Relaxed structures from a DFT study of these cases:
- MoCl5 adsorbed on a full inhibitor layer of 1,3-diisopropylimidazol-2-ylidene (bound by IiPr + H* → C9H17N2*; 0.7 per nm²) on amorphous SiO2 with 4.1 OH per nm²
- the reaction O-H* + MoCl5 → O-MoCl4* + HCl at a full inhibitor layer of 1,3-diisopropylimidazol-2-ylidene (bound by IiPr + H* → C9H17N2*; 0.7 per nm²) on amorphous SiO2 with 4.1 OH per nm²

They can include metastable forms and reference structures, such as a clean host or a free molecule. Learned potentials proposed many of the starting structures, and made any amorphous part.

A slab (C9Cl5H28MoN2O60Si29, net moment 1 μB), relaxed in r2SCAN+rVV10 with the first 34 atoms held:
134
Lattice="12.0481 0 0 -0.1842 12.0409 0 0 0 27.5" pbc="T T F"
H 6.495 8.504 6
H 1.397 2.37 6.221
H 5.891 4.253 6.189
H 11.44 11.547 6.235
O 0.269 11.591 6.618
O 0.771 2.226 6.933
O 8.161 3.645 7.092
H 10.633 4.226 7.212
Si 6.606 3.958 7.436
Si 6.571 8.685 7.449
Si 0.771 0.764 7.654
O 7.192 10.182 7.743
H 2.94 4.14 7.884
Si 9.444 3.98 8.027
O 5.941 2.668 8.148
O 7.549 7.546 8.092
O 5.076 8.57 8.086
O 2.237 0.405 8.21
O 6.488 5.182 8.481
O 9.145 0.083 8.704
O 11.695 0.874 8.784
O 9.067 5.368 8.81
O 3.884 10.753 8.875
O 9.703 2.679 8.951
Si 7.654 6.183 8.968
Si 7.948 10.878 9
Si 3.326 0.06 9.347
Si 10.2 1.178 9.301
Si 4.285 9.267 9.312
O 8.806 9.659 9.647
O 2.968 8.441 9.835
O 6.863 11.426 10.101
O 5.329 9.28 10.562
O 2.308 11.819 10.685
Si 3.003 4.294 9.331
O 2.988 5.89 9.466
O 4.472 1.167 9.664
Si 5.364 2.522 9.672
O 4.376 3.751 9.986
O 1.798 3.585 10.157
O 7.299 6.442 10.522
Si 2.844 7.022 10.578
O 6.518 2.654 10.824
O 10.329 1.084 10.903
Si 9.207 9.474 11.212
O 1.408 6.798 11.301
O 10.701 9.978 11.48
O 11.728 3.249 11.563
O 4.138 7.022 11.572
Si 1.294 3.303 11.674
O 8.994 7.963 11.713
Si 7.105 11.475 11.707
O 9.043 3.163 11.806
Si 10.45 2.335 11.938
Si 4.958 8.399 11.907
Si 7.596 2.445 12.025
Si 7.649 7.088 11.953
Si 2.009 0.286 12.138
O 7.906 0.866 12.051
O 8.209 10.38 12.1
O 1.971 1.92 12.228
O 0.327 11.802 12.334
O 6.4 7.995 12.505
O 1.689 4.569 12.646
O 5.868 11.245 12.726
Si 1.162 6.116 12.758
O 3.942 9.24 12.84
Si 11.458 10.564 12.781
O 7.928 6.003 13.103
O 0.321 9.323 13.277
O 2.748 11.613 13.272
O 10.738 1.782 13.416
O 11.703 6.146 13.354
O 7.13 2.767 13.554
O 1.964 7.142 13.753
Si 3.349 10.261 13.948
O 10.427 11.182 13.882
Si 1.166 8.453 14.353
Si 5.946 11.23 14.376
Si 10.332 0.642 14.493
H 4.56 5.098 14.504
O 8.745 0.873 14.738
H 4.058 3.418 14.676
Si 8.276 6.288 14.676
O 9.68 7.11 14.733
Si 7.403 1.778 14.838
H 8.012 10.473 14.836
O 6.204 0.704 14.892
Si 11.195 6.586 14.867
O 2.288 9.476 14.901
O 7.09 10.206 14.916
O 4.558 10.644 14.932
H 7.057 8.111 15.143
C 4.247 4.34 15.226
H 2.187 4.934 15.225
O 8.581 4.914 15.431
O 7.105 7.171 15.379
O 0.091 7.825 15.383
O 11.19 0.754 15.842
H 7.948 4.265 15.779
H 5.06 4.147 15.932
O 11.41 5.387 15.924
C 2.976 4.735 15.953
O 7.376 2.657 16.191
H 10.651 4.829 16.154
H 5.218 6.555 16.244
H 2.35 2.735 16.382
H 10.861 1.349 16.537
N 3.166 6.016 16.678
C 4.271 6.765 16.716
H 5.51 9.107 16.762
C 2.492 3.671 16.925
H 1.535 3.942 17.371
C 2.185 6.646 17.408
N 4.023 7.856 17.445
H 1.19 6.243 17.485
H 3.563 10.505 17.493
H 3.229 3.504 17.71
C 5.028 8.919 17.723
Cl 8.071 0.152 17.752
Cl 9.887 2.98 17.766
C 2.723 7.798 17.89
Mo 7.556 2.416 18.111
C 4.345 10.189 18.184
H 5.09 10.983 18.227
Cl 5.322 1.837 18.304
Cl 6.988 4.685 18.316
H 6.584 7.537 18.34
H 2.283 8.577 18.482
C 6.059 8.413 18.719
H 6.788 9.205 18.901
H 3.926 10.077 19.186
H 5.585 8.156 19.669
Cl 7.972 2.213 20.33

A slab (C9Cl5H28MoN2O60Si29, net moment 1 μB), relaxed in r2SCAN+rVV10 with the first 34 atoms held:
134
Lattice="12.0481 0 0 -0.1842 12.0409 0 0 0 27.5" pbc="T T F"
H 6.495 8.504 6
H 1.397 2.37 6.221
H 5.891 4.253 6.189
H 11.44 11.547 6.235
O 0.269 11.591 6.618
O 0.771 2.226 6.933
O 8.161 3.645 7.092
H 10.633 4.226 7.212
Si 6.606 3.958 7.436
Si 6.571 8.685 7.449
Si 0.771 0.764 7.654
O 7.192 10.182 7.743
H 2.94 4.14 7.884
Si 9.444 3.98 8.027
O 5.941 2.668 8.148
O 7.549 7.546 8.092
O 5.076 8.57 8.086
O 2.237 0.405 8.21
O 6.488 5.182 8.481
O 9.145 0.083 8.704
O 11.695 0.874 8.784
O 9.067 5.368 8.81
O 3.884 10.753 8.875
O 9.703 2.679 8.951
Si 7.654 6.183 8.968
Si 7.948 10.878 9
Si 3.326 0.06 9.347
Si 10.2 1.178 9.301
Si 4.285 9.267 9.312
O 8.806 9.659 9.647
O 2.968 8.441 9.835
O 6.863 11.426 10.101
O 5.329 9.28 10.562
O 2.308 11.819 10.685
Si 3.002 4.295 9.329
O 2.994 5.89 9.47
O 4.47 1.165 9.66
Si 5.359 2.52 9.665
O 4.372 3.748 9.988
O 1.791 3.586 10.142
O 7.315 6.456 10.521
Si 2.84 7.025 10.576
O 6.521 2.641 10.802
O 10.328 1.092 10.902
Si 9.187 9.477 11.218
O 1.394 6.81 11.283
O 11.716 3.268 11.54
O 10.674 10.005 11.476
O 4.126 7.03 11.582
Si 1.281 3.311 11.658
O 9.001 7.97 11.746
Si 7.093 11.493 11.705
O 9.032 3.166 11.791
Si 10.445 2.35 11.931
Si 4.977 8.391 11.916
Si 7.589 2.448 12.008
Si 7.676 7.06 11.97
Si 1.997 0.295 12.129
O 7.925 0.872 12.054
O 8.165 10.364 12.106
O 1.962 1.931 12.216
O 0.308 11.829 12.321
O 6.403 7.93 12.525
O 1.676 4.583 12.622
Si 1.146 6.127 12.738
O 5.841 11.315 12.715
Si 11.431 10.6 12.771
O 3.99 9.246 12.869
O 8.018 5.911 13.032
O 11.691 6.142 13.348
O 0.302 9.367 13.271
O 2.729 11.611 13.258
O 10.766 1.79 13.397
O 7.052 2.788 13.508
O 1.931 7.168 13.733
H 4.259 5.567 13.8
H 4.055 3.818 13.888
Si 3.355 10.277 13.947
O 10.376 11.211 13.856
Si 1.14 8.483 14.337
Si 5.933 11.302 14.367
Si 10.317 0.674 14.478
C 4.277 4.709 14.474
Si 8.534 5.669 14.547
H 7.956 10.312 14.474
O 9.21 4.194 14.617
O 8.751 1.001 14.748
Si 7.384 1.857 14.816
O 6.193 0.774 14.904
H 5.282 4.599 14.883
Si 11.288 6.505 14.912
O 9.697 6.753 14.94
O 2.286 9.482 14.886
O 7.093 10.316 14.898
O 4.539 10.726 14.933
H 2.242 4.896 15.153
O 0.047 7.863 15.356
H 9.44 3.867 15.509
O 7.26 5.891 15.514
C 3.245 4.824 15.576
H 5.383 6.753 15.745
O 11.2 0.737 15.816
O 11.833 5.369 15.928
H 3.124 2.724 15.974
O 7.32 2.693 16.221
H 11.251 4.689 16.295
N 3.424 6.082 16.342
C 4.486 6.89 16.33
H 7.288 5.521 16.417
H 10.931 1.38 16.49
C 3.299 3.645 16.533
H 5.737 9.179 16.553
H 4.279 3.582 17.006
C 2.509 6.573 17.243
N 4.279 7.88 17.201
H 2.539 3.718 17.312
Cl 9.975 3.225 17.439
H 1.55 6.105 17.38
H 3.761 10.497 17.427
C 5.274 8.941 17.51
Cl 8.247 0.276 17.791
C 3.046 7.701 17.782
H 6.865 7.556 18.018
Mo 7.615 2.494 18.061
C 4.585 10.172 18.062
H 5.314 10.982 18.106
Cl 6.932 4.77 18.344
H 2.644 8.39 18.5
C 6.332 8.398 18.458
Cl 5.519 1.811 18.66
H 7.051 9.189 18.669
H 4.221 10.005 19.078
H 5.884 8.073 19.399
Cl 8.462 2.532 20.174

A slab (C9Cl5H28MoN2O60Si29, net moment 1 μB), relaxed in r2SCAN+rVV10 with the first 34 atoms held:
134
Lattice="12.0481 0 0 -0.1842 12.0409 0 0 0 27.5" pbc="T T F"
H 6.495 8.504 6
H 1.397 2.37 6.221
H 5.891 4.253 6.189
H 11.44 11.547 6.235
O 0.269 11.591 6.618
O 0.771 2.226 6.933
O 8.161 3.645 7.092
H 10.633 4.226 7.212
Si 6.606 3.958 7.436
Si 6.571 8.685 7.449
Si 0.771 0.764 7.654
O 7.192 10.182 7.743
H 2.94 4.14 7.884
Si 9.444 3.98 8.027
O 5.941 2.668 8.148
O 7.549 7.546 8.092
O 5.076 8.57 8.086
O 2.237 0.405 8.21
O 6.488 5.182 8.481
O 9.145 0.083 8.704
O 11.695 0.874 8.784
O 9.067 5.368 8.81
O 3.884 10.753 8.875
O 9.703 2.679 8.951
Si 7.654 6.183 8.968
Si 7.948 10.878 9
Si 3.326 0.06 9.347
Si 10.2 1.178 9.301
Si 4.285 9.267 9.312
O 8.806 9.659 9.647
O 2.968 8.441 9.835
O 6.863 11.426 10.101
O 5.329 9.28 10.562
O 2.308 11.819 10.685
Si 3.003 4.295 9.329
O 2.995 5.89 9.468
O 4.47 1.165 9.661
Si 5.359 2.52 9.665
O 4.373 3.748 9.988
O 1.792 3.589 10.144
O 7.316 6.456 10.521
Si 2.841 7.024 10.575
O 6.523 2.641 10.801
O 10.328 1.094 10.903
Si 9.188 9.479 11.218
O 1.395 6.807 11.282
O 11.718 3.27 11.544
O 10.674 10.009 11.476
O 4.126 7.028 11.581
Si 1.283 3.313 11.66
O 9.002 7.972 11.747
Si 7.093 11.494 11.705
O 9.032 3.168 11.793
Si 10.446 2.352 11.931
Si 4.976 8.39 11.915
Si 7.589 2.45 12.008
Si 7.676 7.062 11.97
Si 1.999 0.296 12.13
O 7.923 0.873 12.057
O 8.166 10.366 12.106
O 1.965 1.932 12.217
O 0.31 11.831 12.326
O 6.403 7.931 12.525
O 1.682 4.583 12.626
Si 1.149 6.127 12.739
O 5.841 11.313 12.713
Si 11.43 10.603 12.772
O 3.989 9.244 12.867
O 8.016 5.914 13.035
O 0.299 9.368 13.272
O 2.735 11.613 13.258
O 10.765 1.792 13.398
O 11.695 6.139 13.351
O 7.051 2.791 13.508
O 1.932 7.172 13.731
H 4.282 5.593 13.83
H 4.063 3.847 13.943
Si 3.357 10.277 13.946
O 10.375 11.215 13.858
Si 1.141 8.486 14.336
Si 5.935 11.299 14.365
Si 10.316 0.678 14.479
C 4.29 4.745 14.517
Si 8.536 5.674 14.548
H 7.961 10.315 14.464
O 9.21 4.199 14.622
O 8.751 1.008 14.754
Si 7.38 1.859 14.814
O 6.193 0.773 14.901
H 5.293 4.635 14.931
Si 11.29 6.509 14.913
O 9.7 6.759 14.937
O 2.286 9.486 14.884
O 7.101 10.32 14.896
O 4.544 10.719 14.933
H 2.253 4.954 15.182
O 0.05 7.866 15.356
H 9.431 3.87 15.516
O 7.268 5.901 15.522
C 3.254 4.888 15.611
O 11.197 0.741 15.819
H 5.421 6.782 15.806
O 11.833 5.38 15.939
H 3.142 2.795 16.059
O 7.308 2.692 16.221
H 11.256 4.689 16.292
H 7.295 5.528 16.424
N 3.432 6.159 16.354
C 4.511 6.944 16.364
H 10.921 1.38 16.494
C 3.297 3.731 16.597
H 5.806 9.213 16.611
H 4.268 3.69 17.091
C 2.501 6.68 17.221
N 4.298 7.95 17.217
H 1.53 6.231 17.336
Cl 9.958 3.227 17.443
H 2.52 3.819 17.357
H 3.826 10.574 17.414
C 5.305 8.99 17.553
Cl 8.232 0.279 17.796
C 3.045 7.803 17.762
Mo 7.598 2.498 18.06
H 6.848 7.575 18.13
C 4.624 10.239 18.076
H 5.366 11.035 18.137
Cl 6.921 4.777 18.344
C 6.316 8.431 18.542
H 2.636 8.511 18.458
Cl 5.501 1.822 18.66
H 7.044 9.208 18.775
H 4.227 10.086 19.082
H 5.826 8.124 19.468
Cl 8.441 2.537 20.175

A slab (C9H28N2O60Si29), relaxed in r2SCAN+rVV10 with the first 34 atoms held:
128
Lattice="12.0481 0 0 -0.1842 12.0409 0 0 0 27.5" pbc="T T F"
H 6.495 8.504 6
H 1.397 2.37 6.221
H 5.891 4.253 6.189
H 11.44 11.547 6.235
O 0.269 11.591 6.618
O 0.771 2.226 6.933
O 8.161 3.645 7.092
H 10.633 4.226 7.212
Si 6.606 3.958 7.436
Si 6.571 8.685 7.449
Si 0.771 0.764 7.654
O 7.192 10.182 7.743
H 2.94 4.14 7.884
Si 9.444 3.98 8.027
O 5.941 2.668 8.148
O 7.549 7.546 8.092
O 5.076 8.57 8.086
O 2.237 0.405 8.21
O 6.488 5.182 8.481
O 9.145 0.083 8.704
O 11.695 0.874 8.784
O 9.067 5.368 8.81
O 3.884 10.753 8.875
O 9.703 2.679 8.951
Si 7.654 6.183 8.968
Si 7.948 10.878 9
Si 3.326 0.06 9.347
Si 10.2 1.178 9.301
Si 4.285 9.267 9.312
O 8.806 9.659 9.647
O 2.968 8.441 9.835
O 6.863 11.426 10.101
O 5.329 9.28 10.562
O 2.308 11.819 10.685
Si 3.01 4.297 9.331
O 3.029 5.892 9.477
O 4.471 1.161 9.659
Si 5.362 2.513 9.661
O 4.369 3.734 9.994
O 1.787 3.615 10.152
O 7.313 6.452 10.522
Si 2.853 7.028 10.577
O 6.538 2.632 10.771
O 10.371 1.099 10.896
Si 9.17 9.475 11.225
O 1.402 6.815 11.268
O 10.653 10.011 11.498
O 11.716 3.279 11.566
O 4.118 7.051 11.606
Si 1.276 3.327 11.663
O 9.001 7.962 11.743
Si 7.105 11.517 11.709
O 9.048 3.185 11.763
O 8.017 0.873 11.95
Si 10.444 2.353 11.928
Si 4.99 8.402 11.925
Si 7.616 2.432 11.968
Si 7.68 7.048 11.974
Si 1.987 0.306 12.12
O 8.13 10.344 12.115
O 1.961 1.944 12.214
O 0.3 11.838 12.31
O 6.409 7.923 12.53
O 1.647 4.6 12.638
Si 1.132 6.151 12.723
Si 11.439 10.602 12.774
O 5.877 11.455 12.769
O 4.044 9.287 12.893
O 8.007 5.902 13.044
O 11.661 6.234 13.283
O 0.329 9.375 13.261
O 2.713 11.625 13.255
O 10.729 1.777 13.401
O 7.06 2.727 13.445
H 4.18 5.247 13.495
H 4.201 3.48 13.557
O 1.933 7.165 13.736
O 10.42 11.198 13.899
Si 3.37 10.313 13.951
C 4.368 4.387 14.138
Si 1.16 8.492 14.332
H 5.416 4.389 14.438
Si 5.92 11.432 14.427
Si 10.239 0.658 14.458
Si 8.601 5.629 14.533
H 7.916 10.421 14.593
O 8.658 0.863 14.667
O 9.468 4.254 14.655
Si 7.404 1.934 14.868
Si 11.252 6.574 14.851
O 9.659 6.842 14.868
O 2.309 9.487 14.883
O 4.513 10.827 14.949
O 6.168 0.877 15.043
H 2.407 4.311 15.018
O 7.031 10.383 14.968
H 8.923 3.643 15.255
C 3.448 4.368 15.342
O 0.054 7.882 15.357
H 11.138 4.584 15.634
O 7.396 5.542 15.613
H 5.551 6.285 15.637
H 3.645 2.272 15.753
O 11.713 5.348 15.816
O 11.041 0.819 15.86
H 7.337 4.578 15.916
O 7.675 2.975 16.008
N 3.538 5.652 16.078
C 4.595 6.462 16.113
H 5.651 8.919 16.247
C 3.759 3.216 16.288
H 10.605 1.352 16.528
H 4.792 3.275 16.639
H 1.577 5.718 16.944
C 2.548 6.178 16.873
N 4.313 7.494 16.913
H 3.084 3.21 17.145
C 5.285 8.576 17.215
C 3.035 7.337 17.395
H 3.735 10.085 17.364
H 6.94 7.195 17.479
C 4.598 9.725 17.922
C 6.447 8.005 18.016
H 2.566 8.064 18.031
H 5.306 10.549 18
H 7.179 8.795 18.184
H 4.293 9.446 18.934
H 6.104 7.636 18.985

A slab (C9Cl5H28MoN2O60Si29, net moment 1 μB), relaxed in r2SCAN+rVV10 with the first 34 atoms held:
134
Lattice="12.0481 0 0 -0.1842 12.0409 0 0 0 27.5" pbc="T T F"
H 6.495 8.504 6
H 1.397 2.37 6.221
H 5.891 4.253 6.189
H 11.44 11.547 6.235
O 0.269 11.591 6.618
O 0.771 2.226 6.933
O 8.161 3.645 7.092
H 10.633 4.226 7.212
Si 6.606 3.958 7.436
Si 6.571 8.685 7.449
Si 0.771 0.764 7.654
O 7.192 10.182 7.743
H 2.94 4.14 7.884
Si 9.444 3.98 8.027
O 5.941 2.668 8.148
O 7.549 7.546 8.092
O 5.076 8.57 8.086
O 2.237 0.405 8.21
O 6.488 5.182 8.481
O 9.145 0.083 8.704
O 11.695 0.874 8.784
O 9.067 5.368 8.81
O 3.884 10.753 8.875
O 9.703 2.679 8.951
Si 7.654 6.183 8.968
Si 7.948 10.878 9
Si 3.326 0.06 9.347
Si 10.2 1.178 9.301
Si 4.285 9.267 9.312
O 8.806 9.659 9.647
O 2.968 8.441 9.835
O 6.863 11.426 10.101
O 5.329 9.28 10.562
O 2.308 11.819 10.685
Si 3.028 4.292 9.324
O 3.054 5.889 9.439
O 4.473 1.161 9.662
Si 5.37 2.51 9.668
O 4.387 3.739 9.994
O 1.812 3.591 10.138
O 7.316 6.431 10.534
Si 2.862 7.012 10.551
O 6.54 2.629 10.794
O 10.348 1.097 10.905
O 1.4 6.757 11.208
Si 9.195 9.476 11.214
O 11.731 3.276 11.528
O 10.682 9.999 11.485
Si 1.298 3.304 11.648
O 4.128 7.031 11.578
O 9.004 7.961 11.724
Si 7.109 11.486 11.716
O 9.046 3.181 11.792
Si 10.458 2.364 11.916
Si 4.95 8.405 11.915
O 7.955 0.867 12.032
Si 7.606 2.438 12.005
Si 7.647 7.104 11.958
Si 1.999 0.278 12.136
O 8.174 10.353 12.096
O 1.947 1.914 12.217
O 0.324 11.782 12.347
O 6.401 8.012 12.496
O 1.699 4.567 12.619
Si 1.157 6.111 12.676
O 3.953 9.274 12.837
Si 11.406 10.587 12.803
O 5.879 11.315 12.761
O 7.92 6.061 13.16
O 11.683 6.118 13.248
O 2.732 11.624 13.283
O 10.756 1.855 13.415
O 0.183 9.322 13.38
O 7.096 2.785 13.5
O 1.921 7.176 13.644
O 10.362 11.256 13.854
Si 3.343 10.266 13.957
Si 1.13 8.429 14.342
H 3.99 2.31 14.426
Si 5.938 11.319 14.415
Si 10.286 0.712 14.463
H 3.178 3.872 14.535
Si 8.179 6.381 14.727
O 8.733 0.992 14.767
Si 11.306 6.388 14.826
Si 7.384 1.903 14.866
O 9.743 6.684 14.927
O 2.251 9.469 14.87
H 7.16 9.466 14.935
O 4.533 10.717 14.934
O 6.213 0.78 14.968
O 7.177 10.442 14.988
C 3.626 3.068 15.119
Cl 4.568 6.679 15.279
O 7.369 7.72 15.312
O 0.127 7.667 15.38
H 1.786 2.011 15.487
H 4.488 3.458 15.666
H 11.2 4.322 15.711
O 11.738 5.118 15.737
O 11.201 0.935 15.791
O 7.514 5.369 15.765
H 7.415 3.814 16.05
C 2.631 2.413 16.056
H 3.682 0.552 16.217
O 7.387 2.827 16.157
H 8.325 10.673 16.238
H 10.916 0.349 16.507
H 3.103 5.225 16.483
Mo 6.434 6.901 16.755
C 3.271 1.309 16.883
N 2.031 3.418 16.971
C 2.36 4.705 17.071
Cl 9.219 10.656 17.214
H 2.552 0.826 17.546
H 4.092 1.712 17.48
H 2.11 7.197 17.536
Cl 5.379 8.694 17.71
H 0.574 2.183 17.947
C 1.03 3.153 17.877
H 11.645 7.014 17.881
Cl 5.593 5.133 17.963
N 1.607 5.268 18.017
Cl 8.188 7.136 18.259
C 1.684 6.695 18.408
C 0.766 4.313 18.534
C 0.293 7.24 18.687
H 0.353 8.323 18.787
H 0.034 4.538 19.288
H 3.618 6.485 19.369
H 11.941 6.847 19.623
C 2.62 6.856 19.597
H 2.699 7.913 19.852
H 2.23 6.321 20.466

A slab (C9Cl4H27MoN2O60Si29, net moment 1 μB), relaxed in r2SCAN+rVV10 with the first 34 atoms held:
132
Lattice="12.0481 0 0 -0.1842 12.0409 0 0 0 27.5" pbc="T T F"
H 6.495 8.504 6
H 1.397 2.37 6.221
H 5.891 4.253 6.189
H 11.44 11.547 6.235
O 0.269 11.591 6.618
O 0.771 2.226 6.933
O 8.161 3.645 7.092
H 10.633 4.226 7.212
Si 6.606 3.958 7.436
Si 6.571 8.685 7.449
Si 0.771 0.764 7.654
O 7.192 10.182 7.743
H 2.94 4.14 7.884
Si 9.444 3.98 8.027
O 5.941 2.668 8.148
O 7.549 7.546 8.092
O 5.076 8.57 8.086
O 2.237 0.405 8.21
O 6.488 5.182 8.481
O 9.145 0.083 8.704
O 11.695 0.874 8.784
O 9.067 5.368 8.81
O 3.884 10.753 8.875
O 9.703 2.679 8.951
Si 7.654 6.183 8.968
Si 7.948 10.878 9
Si 3.326 0.06 9.347
Si 10.2 1.178 9.301
Si 4.285 9.267 9.312
O 8.806 9.659 9.647
O 2.968 8.441 9.835
O 6.863 11.426 10.101
O 5.329 9.28 10.562
O 2.308 11.819 10.685
Si 3.029 4.291 9.324
O 3.053 5.888 9.438
O 4.472 1.162 9.662
Si 5.371 2.509 9.667
O 4.388 3.738 9.995
O 1.812 3.588 10.137
O 7.321 6.429 10.535
Si 2.864 7.012 10.549
O 6.543 2.627 10.791
O 10.346 1.093 10.905
O 1.399 6.756 11.205
Si 9.189 9.48 11.217
O 11.734 3.271 11.533
O 10.674 10.009 11.495
Si 1.301 3.302 11.647
O 4.128 7.029 11.577
O 9.004 7.964 11.726
Si 7.098 11.487 11.717
O 9.048 3.179 11.787
Si 10.457 2.361 11.915
Si 4.95 8.405 11.915
O 7.948 0.867 12.047
Si 7.606 2.44 12.004
Si 7.649 7.103 11.96
Si 1.999 0.275 12.136
O 8.166 10.355 12.095
O 1.95 1.913 12.218
O 0.321 11.787 12.352
O 6.4 8.005 12.496
O 1.701 4.567 12.616
Si 1.158 6.11 12.671
O 5.856 11.316 12.743
O 3.948 9.269 12.835
Si 11.398 10.596 12.812
O 7.932 6.058 13.16
O 11.684 6.111 13.246
O 2.729 11.62 13.284
O 10.751 1.85 13.416
O 0.172 9.329 13.391
O 7.098 2.81 13.495
O 1.917 7.178 13.64
O 10.36 11.266 13.872
Si 3.348 10.265 13.958
Si 1.129 8.432 14.34
H 4.025 2.36 14.38
Si 5.944 11.319 14.404
Si 10.258 0.722 14.466
H 3.191 3.909 14.508
Si 8.189 6.365 14.728
O 8.723 1.036 14.797
Si 11.322 6.374 14.828
O 6.181 0.799 14.924
Si 7.35 1.919 14.862
O 9.756 6.644 14.944
O 2.251 9.468 14.87
H 7.238 9.539 14.943
O 4.536 10.715 14.932
O 7.203 10.507 14.97
C 3.667 3.113 15.081
Cl 4.588 6.705 15.248
O 7.394 7.724 15.3
O 0.127 7.665 15.379
H 1.854 2.029 15.494
H 4.535 3.517 15.607
H 11.28 4.295 15.677
O 11.785 5.111 15.736
O 11.176 0.952 15.801
O 7.502 5.376 15.772
C 2.707 2.444 16.042
H 7.367 3.823 16.056
H 3.774 0.592 16.181
O 7.316 2.836 16.159
H 3.144 5.265 16.45
H 10.827 0.548 16.599
Mo 6.439 6.954 16.733
C 3.384 1.352 16.855
N 2.115 3.442 16.971
C 2.424 4.735 17.058
H 4.225 1.766 17.415
H 2.694 0.87 17.549
H 2.204 7.219 17.563
Cl 5.323 8.695 17.712
C 1.144 3.164 17.905
H 11.733 7.038 17.861
H 0.717 2.182 17.999
Cl 5.629 5.188 17.974
N 1.688 5.288 18.024
Cl 8.206 7.244 18.23
C 1.76 6.712 18.424
C 0.878 4.32 18.567
C 0.364 7.255 18.682
H 0.425 8.337 18.797
H 0.168 4.534 19.345
H 3.674 6.491 19.421
H -0.054 6.851 19.606
C 2.673 6.863 19.631
H 2.749 7.918 19.895
H 2.264 6.324 20.489
